Relaxed structures: R-3 ZnPtF6(01-12) on P63mc ZnO(10-10)

2 cells of ZnPtF6(01-12) on 3 of ZnO(10-10), with [01-1-1] along [0001]; the film is strained by −0.8% and −3.4% in the plane and +1.4% along its normal. The learned potential PET-MAD placed the film on the substrate, for up to three pairs of terminations. DFT then relaxed up to 6 Å on each side of the interface, with the rest of the substrate held and the rest of the film rigid, and the same atoms of each slab alone.

The interface (60 F, 48 O, 10 Pt and 58 Zn atoms), relaxed in r2SCAN+rVV10:
176
Lattice="0 5.2019 0 -9.6961 0 0 0 0 53.76" pbc="T T F"
O -8.083 3.217 6.784
O -4.851 3.217 6.784
O -1.619 3.217 6.784
Zn -8.087 5.027 7.108
Zn -4.855 5.027 7.108
Zn -1.623 5.027 7.108
Zn -6.467 2.608 7.586
Zn -3.235 2.608 7.586
Zn -0.003 2.608 7.586
O -6.471 0.644 7.713
O -3.239 0.644 7.713
O -0.007 0.644 7.713
O -6.465 3.235 9.542
O -3.233 3.235 9.542
O -0.001 3.235 9.542
Zn -6.465 5.194 9.615
Zn -3.233 5.194 9.615
Zn -0.001 5.194 9.615
O -8.081 0.644 10.492
O -4.849 0.644 10.492
O -1.617 0.644 10.492
Zn -8.081 2.624 10.46
Zn -4.849 2.624 10.46
Zn -1.617 2.624 10.46
Zn -8.08 0.002 12.346
Zn -4.848 0.002 12.346
Zn -1.616 0.002 12.346
O -8.08 3.228 12.346
O -4.848 3.228 12.346
O -1.616 3.228 12.346
O -6.464 0.627 13.279
O -3.232 0.627 13.279
O 0 0.627 13.279
Zn -6.464 2.603 13.279
Zn -3.232 2.603 13.279
Zn 0 2.603 13.279
Zn -6.464 0.002 15.145
Zn -3.232 0.002 15.145
Zn 0 0.002 15.145
O -6.464 3.228 15.145
O -3.232 3.228 15.145
O 0 3.228 15.145
O -8.08 0.627 16.078
O -4.848 0.627 16.078
O -1.616 0.627 16.078
Zn -8.08 2.603 16.078
Zn -4.848 2.603 16.078
Zn -1.616 2.603 16.078
Zn -8.08 0.002 17.944
Zn -4.848 0.002 17.944
Zn -1.616 0.002 17.944
O -8.08 3.228 17.944
O -4.848 3.228 17.944
O -1.616 3.228 17.944
O -6.464 0.627 18.877
O -3.232 0.627 18.877
O 0 0.627 18.877
Zn -6.464 2.603 18.877
Zn -3.232 2.603 18.877
Zn 0 2.603 18.877
Zn -6.464 0.002 20.743
Zn -3.232 0.002 20.743
Zn 0 0.002 20.743
O -6.464 3.228 20.743
O -3.232 3.228 20.743
O 0 3.228 20.743
O -8.08 0.627 21.676
O -4.848 0.627 21.676
O -1.616 0.627 21.676
Zn -8.08 2.603 21.676
Zn -4.848 2.603 21.676
Zn -1.616 2.603 21.676
O -1.605 3.246 23.509
O -8.142 3.252 23.543
O -4.895 3.255 23.518
Zn -8.151 0.035 23.582
Zn -4.891 0.031 23.563
Zn -1.611 0.013 23.551
Zn -3.249 2.584 24.31
Zn -6.511 2.611 24.42
O -6.515 0.649 24.463
O -3.232 0.63 24.46
Zn -0.036 2.6 24.474
O -0.064 0.629 24.604
O -3.213 3.256 26.144
O -6.506 3.28 26.295
Zn -6.53 0.05 26.42
O -0.12 3.254 26.365
Zn -3.302 5.198 26.355
Zn -0.063 0.013 26.562
Zn -4.86 2.524 26.924
Zn -8.119 2.515 27.035
O -4.876 0.67 27.147
Zn -1.721 2.488 27.055
O -8.129 0.664 27.284
O -1.785 0.639 27.56
F -3.629 3.231 28.564
F -8.275 3.47 28.792
Zn -2.025 0.468 29.508
F -1.062 3.902 29.618
F -0.205 1.391 29.735
F -5.273 1.426 29.823
F -5.914 4.04 29.812
Pt -4.32 3.044 30.352
Pt -9.201 3.058 30.439
Zn -6.806 0.429 30.55
F -2.735 1.976 30.696
F -3.38 4.7 30.711
F -7.612 2.152 31.079
F -8.459 4.738 31.072
F -5.055 2.83 32.142
F -1.198 0.166 32.246
F -0.349 2.727 32.151
F -5.96 0.193 32.302
F -8.372 0.848 33.429
F -3.528 0.845 33.376
F -7.563 3.466 33.442
F -2.716 3.472 33.381
Zn -9.236 2.531 34.022
Zn -4.332 2.525 34.037
Pt -6.78 5.133 34.048
Pt -1.93 5.135 34
F -6.016 1.605 34.626
F -1.168 1.605 34.626
F -5.194 4.212 34.647
F -0.346 4.212 34.647
F -7.529 4.892 35.805
F -2.681 4.892 35.805
F -8.455 2.306 35.892
F -3.607 2.306 35.892
F -5.939 2.992 37.043
F -1.091 2.992 37.043
F -5.123 0.388 37.07
F -0.275 0.388 37.07
Pt -9.207 2.067 37.676
Pt -4.359 2.067 37.676
Zn -6.782 4.668 37.677
Zn -1.934 4.668 37.677
F -7.619 1.15 38.302
F -2.771 1.15 38.302
F -8.44 3.745 38.281
F -3.592 3.745 38.281
F -5.105 1.83 39.46
F -0.257 1.83 39.46
F -6.031 4.446 39.548
F -1.183 4.446 39.548
F -7.547 2.528 40.726
F -2.699 2.528 40.726
F -8.363 5.132 40.699
F -3.515 5.132 40.699
Pt -6.783 4.205 41.315
Pt -1.935 4.205 41.315
Zn -9.188 1.602 41.37
Zn -4.34 1.602 41.37
F -6.004 0.669 41.941
F -1.155 0.669 41.941
F -5.192 3.292 41.956
F -0.344 3.292 41.956
F -7.609 3.958 43.063
F -2.76 3.958 43.063
F -8.431 1.361 43.248
F -3.583 1.361 43.248
F -5.956 1.99 44.483
F -1.108 1.99 44.483
F -5.155 4.574 44.456
F -0.307 4.574 44.456
Zn -6.873 3.673 44.862
Zn -2.025 3.673 44.862
Pt -9.207 1.042 45.057
Pt -4.359 1.042 45.057
F -7.619 0.09 45.655
F -2.771 0.09 45.655
F -8.385 2.697 45.68
F -3.537 2.697 45.68
F -5.114 0.759 46.768
F -0.266 0.759 46.768

The strained slab of R-3 ZnPtF6(01-12) alone (60 F, 10 Pt and 10 Zn atoms), relaxed in r2SCAN+rVV10:
80
Lattice="0 5.2019 0 -9.6961 0 0 0 0 32" pbc="T T F"
F -8.56 3.323 6.917
F -3.713 3.324 6.917
F -5.281 1.372 8.002
F -0.433 1.372 8.002
F -6.046 3.975 8.035
F -1.198 3.975 8.035
Pt -9.304 3.023 8.629
Pt -4.456 3.023 8.629
Zn -6.791 0.394 8.815
Zn -1.943 0.394 8.815
F -7.701 2.074 9.191
F -2.853 2.074 9.192
F -8.499 4.691 9.223
F -3.651 4.691 9.223
F -5.212 2.703 10.447
F -0.363 2.702 10.446
F -6.054 0.114 10.616
F -1.206 0.114 10.616
F -8.454 0.777 11.727
F -3.606 0.776 11.727
F -7.642 3.401 11.745
F -2.794 3.401 11.745
Zn -9.311 2.469 12.303
Zn -4.463 2.469 12.303
Pt -6.866 5.066 12.362
Pt -2.018 5.066 12.362
F -6.103 1.539 12.95
F -1.255 1.539 12.95
F -5.281 4.146 12.97
F -0.433 4.146 12.97
F -7.616 4.826 14.129
F -2.768 4.826 14.129
F -8.541 2.24 14.216
F -3.693 2.24 14.216
F -5.21 0.322 15.394
F -0.362 0.322 15.394
F -6.026 2.926 15.367
F -1.178 2.926 15.367
Pt -9.293 2.001 15.999
Pt -4.445 2.001 15.999
Zn -6.869 4.602 16.001
Zn -2.021 4.602 16.001
F -7.705 1.084 16.625
F -2.857 1.084 16.625
F -8.527 3.679 16.605
F -3.679 3.679 16.605
F -5.192 1.764 17.784
F -0.344 1.764 17.784
F -6.117 4.38 17.871
F -1.269 4.38 17.871
F -7.634 2.462 19.049
F -2.786 2.462 19.049
F -8.45 5.066 19.022
F -3.602 5.066 19.022
Pt -6.87 4.139 19.638
Pt -2.022 4.139 19.638
Zn -9.275 1.536 19.694
Zn -4.427 1.536 19.694
F -6.09 0.603 20.264
F -1.242 0.603 20.264
F -5.279 3.227 20.28
F -0.431 3.227 20.28
F -7.695 3.892 21.386
F -2.847 3.892 21.386
F -8.518 1.295 21.572
F -3.67 1.295 21.572
F -6.042 1.925 22.806
F -1.194 1.925 22.806
F -5.242 4.508 22.779
F -0.394 4.508 22.779
Zn -6.959 3.607 23.185
Zn -2.111 3.607 23.185
Pt -9.294 0.976 23.381
Pt -4.446 0.976 23.381
F -7.706 0.024 23.979
F -2.858 0.024 23.979
F -8.472 2.631 24.003
F -3.624 2.631 24.003
F -5.2 0.693 25.091
F -0.352 0.693 25.091
